Relaxed point defects in W2S13Bi3Al3 (P312)

Each is one defect in a periodic cell, named by the atoms that it adds and removes. Nearby atoms may have rearranged, and its site needn't be the most stable one. Unless it was free, the lattice is the bulk crystal's, which may come from another functional.

W in place of one Al atom (Al17Bi18S78W13, charge +1), loosely relaxed in r2SCAN+rVV10:
126
Lattice="9.7643 5.6374 0 0 11.2748 0 0 0 25.9875" pbc="T T T"
S 1.625 0.947 1.507
S 0.001 3.757 1.52
S 3.263 3.756 1.506
S 6.508 3.758 1.52
S 1.625 6.574 1.518
S 4.881 6.58 1.518
S 8.133 6.575 1.517
S 0.003 9.395 1.518
S 3.254 9.397 1.52
S 6.513 9.395 1.516
S 4.876 12.208 1.506
S 8.134 12.218 1.518
S 2.126 3.776 4.684
S 2.153 11.206 4.701
S 5.476 13.142 4.696
S 5.411 5.618 4.905
S 2.21 7.519 4.883
S 8.653 7.513 4.895
S 5.434 9.361 4.885
S 8.648 11.219 4.879
S 8.656 15.058 4.894
Bi 1.091 1.856 6.217
Bi 4.316 3.709 6.225
Bi 4.336 11.258 6.219
Bi 1.085 5.615 6.372
Bi 1.087 9.394 6.419
Bi 7.58 13.144 6.402
Bi 7.593 5.61 6.571
Bi 4.312 7.511 6.569
Bi 7.603 9.41 6.579
S 0.001 7.498 8.249
S 0.054 0.047 8.291
S 0.069 3.705 8.288
S 6.423 3.715 8.286
S 3.257 5.549 8.294
S 3.272 9.465 8.295
S 6.437 11.296 8.301
S 6.505 7.511 8.399
S 3.238 13.112 8.497
Al 0.006 7.516 10.422
Al 3.262 5.677 10.462
Al 3.299 9.384 10.473
Al 9.735 9.391 10.459
Al 6.523 11.231 10.476
Al 0.024 11.275 10.47
Al 6.529 15.009 10.463
W 3.238 2.022 10.62
Al 6.523 7.487 10.565
S 2.163 7.529 11.342
S 2.219 11.276 11.295
S 8.693 11.286 11.333
S 8.697 15.024 11.334
S 5.423 5.604 11.39
S 8.706 7.514 11.393
S 5.445 9.383 11.409
S 5.483 13.103 11.382
S 2.069 3.906 11.489
S 1.084 1.867 14.622
S 4.334 3.739 14.621
S 1.078 5.625 14.623
S 7.589 5.621 14.621
S 4.334 7.502 14.621
S 1.084 9.383 14.616
S 7.594 9.381 14.623
S 4.335 11.259 14.62
S 7.59 13.141 14.616
Al 3.248 5.622 15.531
Al 6.505 7.502 15.532
Al 3.25 9.382 15.535
Al 9.762 9.383 15.537
Al 6.506 11.262 15.531
Al 3.251 13.135 15.537
Al 9.759 13.143 15.531
Al 6.505 15.017 15.535
Al 9.762 16.897 15.529
S 0.005 0.014 17.684
S 3.26 1.892 17.69
S 0.006 3.771 17.694
S 6.513 3.771 17.692
S 3.261 5.649 17.685
S 0.006 7.531 17.685
S 6.515 7.529 17.686
S 3.259 9.408 17.692
S 6.515 11.288 17.685
Bi 2.179 3.778 19.581
Bi 5.43 5.655 19.58
Bi 2.178 7.532 19.58
Bi 8.686 7.533 19.581
Bi 5.431 9.411 19.578
Bi 2.174 11.291 19.58
Bi 8.686 11.294 19.581
Bi 5.431 13.17 19.583
Bi 8.688 15.051 19.576
S 1.089 1.906 21.155
S 4.357 3.777 21.157
S 1.088 5.648 21.156
S 7.596 5.646 21.154
S 4.343 7.542 21.156
S 1.1 9.412 21.154
S 7.61 9.415 21.155
S 4.341 11.283 21.154
S 7.599 13.181 21.156
S 3.25 3.76 24.439
S 6.512 3.759 24.434
S 1.629 6.583 24.444
S 4.885 6.573 24.443
S 8.138 6.583 24.443
S 3.253 9.393 24.435
S 6.503 9.394 24.443
S 9.762 9.398 24.435
S 1.627 12.21 24.438
S 4.885 12.217 24.438
S 8.141 12.21 24.444
S 9.758 15.032 24.444
W 1.625 2.821 25.967
W 0.001 5.636 25.974
W 3.255 5.639 25.972
W 6.51 5.636 25.972
W 9.763 5.637 25.973
W 1.628 8.457 25.974
W 4.88 8.456 25.973
W 8.138 8.458 25.973
W 3.253 11.272 25.967
W 6.51 11.274 25.971
W 4.885 14.094 25.967
W 8.135 14.093 25.973

W in place of one Bi atom (Al18Bi17S78W13, charge +1, atomic moments summing to 1.7 μB), relaxed in r2SCAN+rVV10:
126
Lattice="9.7643 5.6374 0 0 11.2748 0 0 0 25.9875" pbc="T T T"
W 1.625 2.815 0.029
W 3.253 5.635 0.019
W 6.508 5.632 0.02
W 1.629 8.455 0.023
W 4.879 8.456 0.026
W 8.134 8.455 0.029
W 0.001 11.274 0.026
W 3.256 11.274 0.034
W 6.507 11.273 0.031
W 9.762 11.27 0.021
W 4.884 14.091 0.024
W 8.135 14.094 0.021
S 3.26 3.758 1.55
S 1.623 6.57 1.548
S 4.878 6.577 1.549
S 8.135 12.22 1.549
S 1.625 0.939 1.567
S 8.13 6.568 1.551
S 0.003 9.394 1.551
S 3.253 9.393 1.563
S 6.508 9.393 1.565
S 9.761 9.395 1.561
S 4.881 12.215 1.566
S 6.51 15.031 1.559
S 2.187 3.703 4.779
S 5.435 5.62 4.815
S 2.176 7.53 4.773
S 8.668 7.492 4.808
S 8.641 11.261 4.779
S 8.676 15.02 4.827
S 5.252 9.646 5.114
S 2.478 11.233 5.131
S 5.288 12.899 5.191
Bi 1.076 5.602 6.259
Bi 1.086 1.86 6.392
Bi 4.322 3.774 6.429
Bi 7.594 5.633 6.411
Bi 4.324 7.513 6.378
Bi 1.093 9.365 6.404
Bi 7.578 9.387 6.387
Bi 7.626 13.137 6.424
W 4.341 11.28 6.69
S 3.336 9.527 8.179
S 6.357 11.281 8.188
S 3.335 13.027 8.195
S 0.005 3.765 8.254
S 3.208 5.655 8.269
S 0.036 7.47 8.265
S 6.491 7.518 8.281
S 0.012 11.257 8.288
S 6.505 15.014 8.293
Al 0.005 0.017 10.446
Al 0.008 3.764 10.41
Al 3.283 5.65 10.423
Al 6.525 7.527 10.439
Al 3.268 9.421 10.381
Al 6.499 11.295 10.386
Al 3.276 13.151 10.39
Al 9.763 13.186 10.421
Al 6.521 3.777 10.451
S 2.196 3.749 11.282
S 5.434 5.655 11.347
S 8.691 7.538 11.34
S 2.193 7.559 11.281
S 5.425 9.423 11.295
S 2.193 11.286 11.307
S 8.661 11.291 11.276
S 5.428 13.16 11.317
S 8.69 15.048 11.347
S 1.079 1.863 14.602
S 4.336 3.741 14.602
S 1.079 5.62 14.594
S 7.588 5.621 14.606
S 4.333 7.503 14.601
S 1.083 9.379 14.603
S 7.589 9.38 14.601
S 4.334 11.257 14.603
S 7.587 13.138 14.604
Al 3.249 5.621 15.515
Al 6.503 7.502 15.518
Al 3.25 9.38 15.524
Al 9.758 9.379 15.52
Al 6.503 11.257 15.519
Al 3.249 13.136 15.518
Al 9.759 13.137 15.517
Al 6.504 15.016 15.524
Al 9.76 16.895 15.518
S 0.004 0.013 17.67
S 3.259 1.891 17.67
S 0.004 3.771 17.675
S 6.513 3.77 17.678
S 3.258 5.65 17.667
S 0.006 7.527 17.669
S 6.513 7.529 17.671
S 3.259 9.408 17.679
S 6.514 11.287 17.672
Bi 2.178 3.777 19.566
Bi 5.429 5.654 19.565
Bi 2.177 7.533 19.569
Bi 8.685 7.532 19.568
Bi 5.431 9.413 19.569
Bi 2.175 11.291 19.568
Bi 8.686 11.292 19.569
Bi 5.43 13.171 19.57
Bi 8.687 15.05 19.564
S 1.089 1.905 21.143
S 4.353 3.777 21.144
S 1.088 5.647 21.144
S 7.595 5.646 21.14
S 4.343 7.541 21.144
S 1.098 9.413 21.143
S 7.609 9.414 21.145
S 4.342 11.285 21.144
S 7.598 13.18 21.143
S 3.247 3.753 24.48
S 1.627 6.58 24.477
S 4.883 6.573 24.478
S 8.139 6.582 24.481
S 3.254 9.399 24.478
S 6.503 9.395 24.485
S 9.762 9.39 24.477
S 1.632 12.208 24.486
S 4.882 12.215 24.485
S 8.135 12.207 24.48
S 6.508 15.031 24.471
S 9.76 15.033 24.479
